Relaxed crystal structures

YBO3 (C2/c), relaxed in r2SCAN:
{"group": "C2/c", "cell": {"a": 12.087, "b": 7.036, "c": 9.339, "beta": 115.1}, "sites": [["Y", "4c", 0.25, 0.25, 0], ["Y", "8f", 0.0748, 0.228, 0.4988], ["B", "8f", 0.1931, 0.1037, 0.2653], ["B", "4e", 0, 0.5464, 0.25], ["O", "8f", 0.0966, 0.0554, 0.1263], ["O", "8f", 0.2026, 0.0601, 0.4142], ["O", "8f", 0.0496, 0.6364, 0.3959], ["O", "8f", 0.287, 0.2032, 0.2554], ["O", "4e", 0, 0.351, 0.25]]}
